Crystal record: RbLiZn3O4 (Cm)

RbLiZn3O4 was modelled from RbLiCd3O4 (Cm; itself a constructed crystal) by replacing Cd by Zn.

We optimised the atoms and lattice with plane-wave HSE06 in our DFT code, keeping the symmetry. For comparison we relaxed it with r2SCAN (our DFT code) and the machine-learned potential SevenNet-l3i5+D3(BJ).

Computing times, on virtual CPUs of a shared Intel Xeon server
Method | k-points | One run
HSE06 (our DFT code) | 4×4×4 | 5.4 min on 1 CPU
r2SCAN (our DFT code) | 7×7×7 | 2.9 min on 2 CPUs
mBJ (VASP) | 7×7×7 | not given
MN12-L (VASP) | 7×7×7 | not given
HSE12s (VASP) | 4×4×4 | not given
SevenNet-l3i5+D3(BJ) | n/a | 1.6 s on 1 CPU
One run is the wall time to compute the 9-atom cell from scratch, at fixed geometry with those k-points, plus any analysis of its bands, orbitals and charges, which differs between methods. Semilocal runs correct the energies, forces and stresses of HSE06 (our DFT code) for a coarse k-mesh, and a single run's time leaves them out.

The HSE06 k-mesh is coarse, which can put its gap about 0.1 eV off.

Band gap (eV): HSE06 gives 3.39, r2SCAN gives 2.28
Formation energy (eV/atom): HSE06 gives −1.546, r2SCAN gives −1.667, SevenNet-l3i5+D3(BJ) gives −1.541
Volume per atom (Å³): HSE06 gives 12.76, r2SCAN gives 12.61, SevenNet-l3i5+D3(BJ) gives 12.87
Bulk modulus (GPa): SevenNet-l3i5+D3(BJ) gives 85
Harmonic-mean electron mass (m_e): r2SCAN gives 0.312

In HSE06 the gap is direct.

At 0 K, HSE06 finds no imaginary vibration at the zone centre.

The crystal is monoclinic (Cm). Its primitive cell in JSON:
{"lattice_angstrom": [[-3.3768, 0.0, 0.0], [1.6884, 4.0, -4.272], [1.6884, -4.2024, -4.0136]], "species": ["Li", "O", "O", "O", "O", "Rb", "Zn", "Zn", "Zn"], "fractional": [[0.1844, 0.7768, 0.592], [0.241, 0.5977, 0.8843], [0.4124, 0.1614, 0.6634], [0.6132, 0.7962, 0.4302], [0.7846, 0.347, 0.2221], [0.0018, 0.9717, 0.0319], [0.3857, 0.5299, 0.2415], [0.6402, 0.4355, 0.8448], [0.8096, 0.1315, 0.4878]]}